Relaxed crystal structures

CaZr4Se8 (R-3m), relaxed in r2SCAN:
{"group": "R-3m", "cell": {"a": 7.579, "c": 20.817}, "sites": [["Ca", "3a", 0, 0, 0], ["Zr", "3b", 0, 0, 0.5], ["Zr", "9d", 0.5, 0, 0.5], ["Se", "6c", 0, 0, 0.2424], ["Se", "18h", 0.1643, 0.8357, 0.5776]]}

LiZr4Se8 (R-3m), relaxed in r2SCAN:
{"group": "R-3m", "cell": {"a": 7.573, "c": 19.712}, "sites": [["Li", "3a", 0, 0, 0], ["Zr", "3b", 0, 0, 0.5], ["Zr", "9d", 0.5, 0, 0.5], ["Se", "6c", 0, 0, 0.2465], ["Se", "18h", 0.1658, 0.8342, 0.5811]]}

NaZr4Se8 (R-3m), relaxed in r2SCAN:
{"group": "R-3m", "cell": {"a": 7.593, "c": 21.434}, "sites": [["Na", "3a", 0, 0, 0], ["Zr", "3b", 0, 0, 0.5], ["Zr", "9d", 0.5, 0, 0.5], ["Se", "6c", 0, 0, 0.2402], ["Se", "18h", 0.1654, 0.8346, 0.5742]]}

ScZr4Te2Se6 (C2/m), relaxed in r2SCAN:
{"group": "C2/m", "cell": {"a": 13.323, "b": 7.594, "c": 7.737, "beta": 121.24}, "sites": [["Sc", "2a", 0, 0, 0], ["Zr", "2d", 0, 0.5, 0.5], ["Zr", "2c", 0, 0, 0.5], ["Zr", "4f", 0.25, 0.25, 0.5], ["Se", "4i", 0.2366, 0, 0.7309], ["Te", "4i", 0.7483, 0, 0.7879], ["Se", "8j", 0.4907, 0.2479, 0.7446]]}

CaZr4Te2Se6 (C2/m), relaxed in r2SCAN:
{"group": "C2/m", "cell": {"a": 13.352, "b": 7.665, "c": 8.118, "beta": 118.03}, "sites": [["Ca", "2a", 0, 0, 0], ["Zr", "2d", 0, 0.5, 0.5], ["Zr", "2c", 0, 0, 0.5], ["Zr", "4f", 0.25, 0.25, 0.5], ["Se", "4i", 0.228, 0, 0.7141], ["Te", "4i", 0.7381, 0, 0.7651], ["Se", "8j", 0.4804, 0.2469, 0.7207]]}

NaZr4Te2Se6 (C2/m), relaxed in r2SCAN:
{"group": "C2/m", "cell": {"a": 13.348, "b": 7.693, "c": 8.241, "beta": 116.4}, "sites": [["Na", "2a", 0, 0, 0], ["Zr", "2d", 0, 0.5, 0.5], ["Zr", "2c", 0, 0, 0.5], ["Zr", "4f", 0.25, 0.25, 0.5], ["Se", "4i", 0.2239, 0, 0.7078], ["Te", "4i", 0.7347, 0, 0.7556], ["Se", "8j", 0.4749, 0.2483, 0.7105]]}
